Relaxed structures from a DFT study of a neutral Ge atom on Al's site in clean AlN(10-10)

They can include metastable forms and reference structures, such as a clean host or a free molecule. Learned potentials proposed many of the starting structures, and made any amorphous part.

A slab (Al79GeH16N80, net moment 1 μB), relaxed in r2SCAN+rVV10 with the first 48 atoms held:
176
Lattice="12.4152 0 0 0 9.9456 0 0 0 25" pbc="T T F"
H 0 4.48 6
H 3.104 4.48 6
H 6.208 4.48 6
H 9.311 4.48 6
H 0 9.453 6
H 3.104 9.453 6
H 6.208 9.453 6
H 9.311 9.453 6
H 0 2.213 6.542
H 3.104 2.213 6.542
H 6.208 2.213 6.542
H 9.311 2.213 6.542
H 0 7.186 6.542
H 3.104 7.186 6.542
H 6.208 7.186 6.542
H 9.311 7.186 6.542
Al 0 0 7.501
Al 3.104 0 7.501
Al 6.208 0 7.501
Al 9.311 0 7.501
N 0 1.898 7.501
N 3.104 1.898 7.501
N 6.208 1.898 7.501
N 9.311 1.898 7.501
Al 0 4.973 7.501
Al 3.104 4.973 7.501
Al 6.208 4.973 7.501
Al 9.311 4.973 7.501
N 0 6.871 7.501
N 3.104 6.871 7.501
N 6.208 6.871 7.501
N 9.311 6.871 7.501
Al 1.552 2.486 8.397
Al 4.656 2.486 8.397
Al 7.76 2.486 8.397
Al 10.863 2.486 8.397
N 1.552 4.385 8.397
N 4.656 4.385 8.397
N 7.76 4.385 8.397
N 10.863 4.385 8.397
Al 1.552 7.459 8.397
Al 4.656 7.459 8.397
Al 7.76 7.459 8.397
Al 10.863 7.459 8.397
N 1.552 9.357 8.397
N 4.656 9.357 8.397
N 7.76 9.357 8.397
N 10.863 9.357 8.397
N 1.552 1.879 10.176
N 4.656 1.88 10.176
N 7.759 1.879 10.176
N 10.863 1.88 10.176
Al 1.55 4.949 10.183
Al 4.656 4.949 10.183
Al 7.761 4.949 10.183
Al 10.863 4.948 10.183
N 1.552 6.853 10.175
N 4.656 6.853 10.175
N 7.759 6.853 10.175
N 10.863 6.853 10.174
Al 1.55 9.922 10.184
Al 4.656 9.924 10.182
Al 7.761 9.922 10.184
Al 10.863 9.922 10.184
Al -0.001 2.47 11.086
Al 3.102 2.473 11.079
Al 6.209 2.473 11.079
Al 9.313 2.47 11.086
N 0 4.366 11.086
N 3.104 4.367 11.086
N 6.208 4.367 11.086
N 9.312 4.366 11.086
Al 3.103 7.441 11.078
Al 6.208 7.441 11.078
Al 9.313 7.443 11.081
Al 12.414 7.443 11.081
N 0.001 9.339 11.089
N 3.108 9.338 11.092
N 6.204 9.338 11.092
N 9.311 9.339 11.089
N 0.001 1.878 12.877
N 3.105 1.878 12.873
N 6.207 1.878 12.873
N 9.31 1.878 12.877
Al 3.099 4.95 12.878
Al 6.212 4.95 12.878
Al 9.314 4.95 12.879
Al 12.412 4.95 12.879
N 0 6.852 12.869
N 3.104 6.854 12.869
N 6.207 6.853 12.869
N 9.312 6.851 12.869
Al 3.083 9.933 12.872
Al 6.229 9.933 12.872
Al 9.316 9.926 12.882
Al 12.411 9.926 12.882
Al 1.55 2.474 13.777
Al 4.656 2.482 13.751
Al 7.761 2.474 13.777
Al 10.863 2.468 13.78
N 1.55 4.366 13.765
N 4.656 4.366 13.767
N 7.761 4.366 13.765
N 10.863 4.363 13.769
Al 1.548 7.44 13.766
Al 4.656 7.412 13.764
Al 7.763 7.44 13.766
Al 10.863 7.441 13.767
N 1.553 9.338 13.773
N 4.656 9.338 13.785
N 7.758 9.338 13.773
N 10.863 9.337 13.775
N 1.562 1.874 15.568
N 4.656 1.856 15.556
N 7.749 1.874 15.568
N 10.863 1.872 15.576
Al 1.549 4.935 15.576
Al 4.656 4.938 15.58
Al 7.762 4.934 15.576
Al 10.863 4.936 15.58
N 1.55 6.846 15.555
N 4.656 6.846 15.553
N 7.761 6.846 15.555
N 10.863 6.844 15.557
Al 1.537 9.928 15.575
Ge 4.656 9.919 15.587
Al 7.775 9.928 15.575
Al 10.863 9.915 15.587
Al 0.007 2.474 16.449
Al 9.304 2.474 16.449
N 0 4.359 16.447
N 3.105 4.357 16.429
N 6.207 4.357 16.429
N 9.312 4.359 16.447
Al 3.101 7.416 16.428
Al 6.21 7.416 16.428
Al 9.313 7.443 16.427
Al 12.413 7.444 16.427
N 3.119 9.332 16.44
N 6.192 9.332 16.44
Al 3.103 2.483 16.484
Al 6.208 2.482 16.485
N 0.005 9.332 16.454
N 9.306 9.332 16.454
N 3.089 6.798 18.229
N 6.222 6.798 18.229
N 0.01 1.844 18.281
N 3.125 1.849 18.263
N 6.186 1.848 18.264
N 9.301 1.844 18.282
Al 0.002 4.907 18.331
Al 3.112 4.893 18.322
Al 6.199 4.893 18.322
Al 9.309 4.906 18.331
N 9.316 6.809 18.25
N 12.411 6.809 18.25
Al 0.003 9.892 18.342
Al 9.308 9.892 18.342
Al 3.12 9.918 18.402
Al 6.191 9.918 18.402
Al 10.863 2.576 18.921
Al 1.553 7.532 18.896
Al 4.656 7.481 18.898
Al 7.758 7.532 18.896
Al 10.863 7.546 18.902
Al 1.584 2.566 18.96
Al 7.727 2.566 18.96
N 1.552 4.328 19.077
N 7.76 4.328 19.076
N 10.863 4.329 19.088
N 4.656 4.36 19.06
N 4.656 9.229 19.071
N 1.556 9.283 19.074
N 7.756 9.282 19.074
N 10.863 9.296 19.089
Al 4.655 2.554 19.252

A slab (Al79GeH16N80, net moment 1 μB), relaxed in r2SCAN+rVV10 with the first 48 atoms held:
176
Lattice="12.4152 0 0 0 9.9456 0 0 0 25" pbc="T T F"
H 0 4.48 6
H 3.104 4.48 6
H 6.208 4.48 6
H 9.311 4.48 6
H 0 9.453 6
H 3.104 9.453 6
H 6.208 9.453 6
H 9.311 9.453 6
H 0 2.213 6.542
H 3.104 2.213 6.542
H 6.208 2.213 6.542
H 9.311 2.213 6.542
H 0 7.186 6.542
H 3.104 7.186 6.542
H 6.208 7.186 6.542
H 9.311 7.186 6.542
Al 0 0 7.501
Al 3.104 0 7.501
Al 6.208 0 7.501
Al 9.311 0 7.501
N 0 1.898 7.501
N 3.104 1.898 7.501
N 6.208 1.898 7.501
N 9.311 1.898 7.501
Al 0 4.973 7.501
Al 3.104 4.973 7.501
Al 6.208 4.973 7.501
Al 9.311 4.973 7.501
N 0 6.871 7.501
N 3.104 6.871 7.501
N 6.208 6.871 7.501
N 9.311 6.871 7.501
Al 1.552 2.486 8.397
Al 4.656 2.486 8.397
Al 7.76 2.486 8.397
Al 10.863 2.486 8.397
N 1.552 4.385 8.397
N 4.656 4.385 8.397
N 7.76 4.385 8.397
N 10.863 4.385 8.397
Al 1.552 7.459 8.397
Al 4.656 7.459 8.397
Al 7.76 7.459 8.397
Al 10.863 7.459 8.397
N 1.552 9.357 8.397
N 4.656 9.357 8.397
N 7.76 9.357 8.397
N 10.863 9.357 8.397
N 1.553 1.878 10.177
N 4.655 1.878 10.177
N 7.759 1.878 10.175
N 10.864 1.878 10.175
Al 1.546 4.949 10.184
Al 4.661 4.949 10.184
Al 7.763 4.948 10.185
Al 10.859 4.948 10.185
N 1.553 6.856 10.174
N 4.654 6.856 10.174
N 7.759 6.853 10.173
N 10.864 6.853 10.172
Al 1.528 9.929 10.176
Al 4.68 9.929 10.176
Al 7.766 9.922 10.185
Al 10.857 9.922 10.185
Al 3.104 2.483 11.062
Al 6.215 2.475 11.087
Al 9.311 2.469 11.092
Al 12.408 2.475 11.087
N -0.001 4.367 11.083
N 3.104 4.367 11.086
N 6.208 4.367 11.083
N 9.311 4.364 11.086
Al 3.104 7.411 11.083
Al 6.213 7.439 11.085
Al 9.311 7.44 11.087
Al 12.41 7.439 11.085
N 0.001 9.338 11.087
N 3.104 9.34 11.102
N 6.207 9.338 11.087
N 9.311 9.337 11.09
N 0 1.874 12.869
N 3.104 1.863 12.868
N 6.207 1.874 12.869
N 9.311 1.872 12.878
Al 3.104 4.949 12.886
Al 6.214 4.947 12.883
Al 9.311 4.946 12.886
Al 12.408 4.947 12.883
N 9.312 6.847 12.868
N 0 6.85 12.867
N 3.104 6.85 12.866
N 6.208 6.85 12.867
Ge 3.104 9.928 12.889
Al 6.231 9.93 12.876
Al 9.311 9.92 12.892
Al 12.392 9.93 12.876
Al 1.526 2.479 13.794
Al 4.682 2.479 13.794
Al 7.762 2.464 13.792
Al 10.86 2.464 13.792
N 1.553 4.361 13.756
N 4.654 4.361 13.756
N 7.76 4.358 13.765
N 10.863 4.358 13.765
Al 1.548 7.405 13.775
Al 4.659 7.404 13.775
Al 7.763 7.433 13.778
Al 10.859 7.433 13.778
N 1.567 9.333 13.755
N 4.64 9.332 13.754
N 7.754 9.331 13.772
N 10.869 9.331 13.772
N 4.654 1.862 15.55
N 1.548 6.837 15.549
N 4.659 6.837 15.549
N 1.554 1.863 15.551
N 7.751 1.867 15.576
N 10.87 1.867 15.576
Al 1.55 4.929 15.588
Al 4.658 4.928 15.589
Al 7.759 4.927 15.588
Al 10.863 4.927 15.588
N 7.761 6.834 15.556
N 10.862 6.835 15.556
Al 1.556 9.921 15.623
Al 4.653 9.92 15.623
Al 7.758 9.912 15.597
Al 10.864 9.912 15.597
N -0.001 4.347 16.439
N 6.209 4.346 16.436
N 9.311 4.349 16.447
N 3.103 4.353 16.421
Al 3.104 7.434 16.43
Al 6.21 7.436 16.434
Al 9.311 7.436 16.433
Al 12.413 7.436 16.434
N 0.002 9.322 16.443
N 3.104 9.314 16.437
N 6.205 9.322 16.443
Al 0.019 2.463 16.476
Al 3.107 2.471 16.461
Al 6.187 2.462 16.48
Al 9.31 2.463 16.453
N 9.311 9.323 16.451
N 3.106 1.826 18.215
N 3.101 6.786 18.227
N 6.216 6.79 18.24
N 12.408 6.792 18.243
N 0.027 1.835 18.291
N 6.178 1.836 18.289
N 9.31 1.832 18.28
Al 0.009 4.887 18.331
Al 3.105 4.884 18.317
Al 6.198 4.884 18.33
Al 9.31 4.897 18.337
N 9.312 6.799 18.253
Al 9.31 9.879 18.347
Al 0.011 9.887 18.36
Al 3.106 9.892 18.361
Al 6.195 9.889 18.363
Al 7.737 2.557 18.934
Al 10.881 2.559 18.932
Al 1.556 7.505 18.9
Al 4.653 7.497 18.899
Al 7.756 7.53 18.904
Al 10.866 7.53 18.904
Al 1.613 2.533 19.095
Al 4.597 2.531 19.138
N 1.555 4.32 19.059
N 4.652 4.324 19.056
N 7.759 4.314 19.083
N 10.864 4.315 19.084
N 4.653 9.244 19.072
N 1.555 9.253 19.076
N 7.757 9.28 19.086
N 10.865 9.281 19.086
